Relaxed structures from a DFT study of these cases, among others:
- the reaction LaI2* + F* + HI(g) → LaI3* + HF(g) at a top La atom (originally bonded to 9 F) on LaF3(0001)
- the reaction LaI3* → La vacancy + LaI3(g) at a top La atom (originally bonded to 9 F) on LaF3(0001)
- the reaction La* + 3 F* → La vacancy + LaF3(g) at a top La atom (originally bonded to 9 F) on LaF3(0001)
- the reaction La* + 3 F* + 3 HI(g) → La vacancy + LaI3(g) + 3 HF(g) at a top La atom (originally bonded to 9 F) on LaF3(0001)
- the etch reaction LaF3(s) + 3 HI(g) → LaI3(g) + 3 HF(g) of bulk LaF3 (P-3c1)
- the reaction LaI2* + F* + SiI4(g) → LaI3* + SiFI3(g) at a top La atom (originally bonded to 9 F) on LaF3(0001)
- the reaction La* + 3 F* + 3 SiI4(g) → La vacancy + LaI3(g) + 3 SiFI3(g) at a top La atom (originally bonded to 9 F) on LaF3(0001)
- a top La atom (originally bonded to 9 F) carrying 2 I (the surface has 2 F fewer) on LaF3(0001)

They can include metastable forms and reference structures, such as a clean host or a free molecule. Learned potentials proposed many of the starting structures, and made any amorphous part.

A slab (78 F, 3 I and 27 La atoms), relaxed in r2SCAN+rVV10 with the first 24 atoms held:
108
Lattice="12.3864 0 0 6.1932 10.727 0 0 0 30" pbc="T T F"
F 9.851 0.834 6.003
F 6.738 0.966 6.004
F 1.99 1.778 6.003
F 3.66 4.408 6.004
F 12.938 4.535 6
F 8.18 5.353 6.004
F 9.845 7.982 6
F 6.738 8.114 6.003
F 14.376 8.937 6
F 10.323 3.577 6.57
F 16.513 7.152 6.57
F 10.322 10.725 6.57
F 0 0 7.025
F 6.193 3.575 7.03
F 12.386 7.151 7.018
La 8.314 2.275 7.205
La 4.007 2.389 7.205
La 12.455 2.486 7.204
La 14.505 5.848 7.205
La 10.198 5.968 7.205
La 6.259 6.062 7.205
La 8.312 9.424 7.204
La 16.392 9.543 7.204
La 12.455 9.638 7.205
F 8.255 0.004 8.002
F 2.067 3.577 7.996
F 8.256 7.147 8.006
F 2.252 0.899 8.428
F 5.829 1.175 8.449
F 10.482 1.516 8.411
F 8.474 4.458 8.42
F 12.033 4.746 8.385
F 4.284 5.085 8.422
F 14.627 8.049 8.394
F 5.842 8.328 8.385
F 10.496 8.658 8.409
F 8.155 2.12 9.635
F 12.669 2.468 9.607
F 3.928 2.616 9.635
F 14.339 5.696 9.609
F 6.476 5.983 9.598
F 10.184 6.164 9.599
F 8.185 9.261 9.594
F 12.66 9.587 9.64
F 16.311 9.749 9.601
F 4.136 7.156 10.373
F 4.118 0.019 10.473
F 10.321 3.551 10.499
F 6.193 10.714 10.571
F 6.171 3.579 10.738
F 12.407 7.171 10.707
La 10.291 1.181 10.825
La 8.286 4.779 10.842
La 12.378 4.75 10.799
La 6.222 8.296 10.771
La 10.297 8.358 10.838
La 14.495 8.369 10.811
La 2.07 1.238 10.858
La 6.2 1.157 10.904
La 4.078 4.79 10.85
F 8.264 7.144 11.184
F 8.248 0.002 11.288
F 2.072 3.581 11.308
F 4.306 2.154 12.142
F 12.18 2.196 12.068
F 8.256 2.668 12.137
F 10.506 5.767 12.061
F 5.849 5.938 12.072
F 14.648 6.247 12.074
F 16.764 9.293 12.065
F 8.315 9.854 12.07
F 12.021 9.55 12.153
F 12.811 4.55 13.117
F 9.977 0.929 13.194
F 8.166 5.293 13.211
F 6.621 8.144 13.155
F 9.843 8.105 13.217
F 14.439 8.786 13.181
F 2.07 1.463 13.41
F 3.916 4.575 13.384
F 6.453 1.079 13.462
F 10.352 3.607 13.777
F 12.373 7.117 13.775
F 12.349 0.017 14.064
F 16.47 7.161 14.058
F 6.238 3.634 14.305
F 10.304 10.668 14.309
La 8.196 9.47 14.449
La 16.489 9.532 14.431
La 4.126 2.386 14.527
La 8.382 2.375 14.55
La 12.361 2.481 14.458
La 14.356 5.935 14.454
La 10.266 5.989 14.484
La 6.219 6.072 14.452
La 12.455 9.443 14.551
F 14.451 3.579 14.965
F 14.548 10.675 15.081
F 8.223 7.178 15.193
F 12.146 4.909 15.518
F 5.922 8.472 15.536
F 10.486 1.615 15.612
F 8.651 4.472 15.616
F 14.199 8.003 15.598
F 10.781 8.16 15.619
I 1.853 0.901 16.87
I 6.081 1.259 16.912
I 4.273 5.098 16.863

A slab (78 F, 3 I and 27 La atoms), relaxed in r2SCAN+rVV10 with the first 24 atoms held:
108
Lattice="12.3864 0 0 6.1932 10.727 0 0 0 30" pbc="T T F"
F 9.851 0.834 6.003
F 6.738 0.966 6.004
F 1.99 1.778 6.003
F 3.66 4.408 6.004
F 12.938 4.535 6
F 8.18 5.353 6.004
F 9.845 7.982 6
F 6.738 8.114 6.003
F 14.376 8.937 6
F 10.323 3.577 6.57
F 16.513 7.152 6.57
F 10.322 10.725 6.57
F 0 0 7.025
F 6.193 3.575 7.03
F 12.386 7.151 7.018
La 8.314 2.275 7.205
La 4.007 2.389 7.205
La 12.455 2.486 7.204
La 14.505 5.848 7.205
La 10.198 5.968 7.205
La 6.259 6.062 7.205
La 8.312 9.424 7.204
La 16.392 9.543 7.204
La 12.455 9.638 7.205
F 14.446 3.582 8.01
F 8.262 7.155 8.02
F 14.452 10.718 8.019
F 2.263 0.904 8.42
F 5.843 1.158 8.438
F 10.473 1.5 8.395
F 8.48 4.474 8.408
F 12.025 4.71 8.403
F 4.267 5.086 8.416
F 14.659 8.061 8.396
F 5.847 8.321 8.389
F 10.461 8.689 8.406
F 8.141 2.113 9.605
F 12.66 2.361 9.611
F 3.941 2.633 9.611
F 14.266 5.744 9.604
F 6.481 5.969 9.58
F 10.248 6.216 9.587
F 8.107 9.328 9.63
F 12.65 9.496 9.633
F 16.402 9.765 9.634
F 4.137 7.126 10.305
F 4.133 0.049 10.37
F 10.306 3.559 10.381
La 10.287 1.217 10.821
F 6.187 3.579 10.756
La 12.355 4.73 10.829
La 4.089 4.774 10.838
La 8.291 4.789 10.818
La 6.178 8.279 10.8
La 14.511 8.332 10.816
La 10.296 8.403 10.83
La 2.097 1.217 10.877
La 6.204 1.162 10.887
F 6.192 10.704 10.945
F 12.392 7.164 10.994
F 8.281 7.164 11.178
F 14.435 3.596 11.313
F 14.443 10.688 11.294
F 10.4 5.659 12.023
F 5.892 5.961 12.028
F 14.736 6.172 12.038
F 4.269 2.204 12.087
F 12.14 2.431 12.064
F 8.297 2.603 12.069
F 16.611 9.12 12.134
F 11.982 9.679 12.114
F 8.57 9.825 12.135
F 10.077 0.859 13.14
F 6.741 8.157 13.14
F 8.157 5.184 13.192
F 14.096 8.399 13.215
F 2.007 1.555 13.346
F 12.603 4.945 13.253
F 10.226 8.034 13.282
F 6.399 1.159 13.398
F 3.997 4.62 13.365
F 10.295 3.472 13.674
F 4.224 7.171 13.915
F 4.075 0.107 14.091
F 6.239 10.694 14.163
F 6.244 3.626 14.322
La 10.312 5.757 14.446
La 6.274 6.062 14.424
La 14.501 6.113 14.423
La 8.346 2.295 14.487
La 12.329 2.422 14.481
La 4.076 2.472 14.49
La 8.325 9.412 14.53
La 12.253 9.516 14.501
La 16.534 9.521 14.532
F 14.378 3.72 14.817
F 14.424 10.601 14.797
F 12.344 7.108 14.892
F 8.349 7.065 15.113
F 6.027 8.375 15.543
F 10.422 1.357 15.563
F 8.67 4.362 15.589
F 11.753 4.386 15.697
F 14.895 8.112 15.653
F 10.348 8.834 15.721
I 1.936 1.026 16.836
I 6.091 1.223 16.848
I 4.276 5.083 16.822

A molecule (3 I and 1 La atoms), relaxed in r2SCAN+rVV10:
4
pbc="F F F"
La -0.14 0.068 0.355
I -2.652 -0.483 -1.098
I 1.614 -2.237 0.931
I 1.178 2.652 -0.188
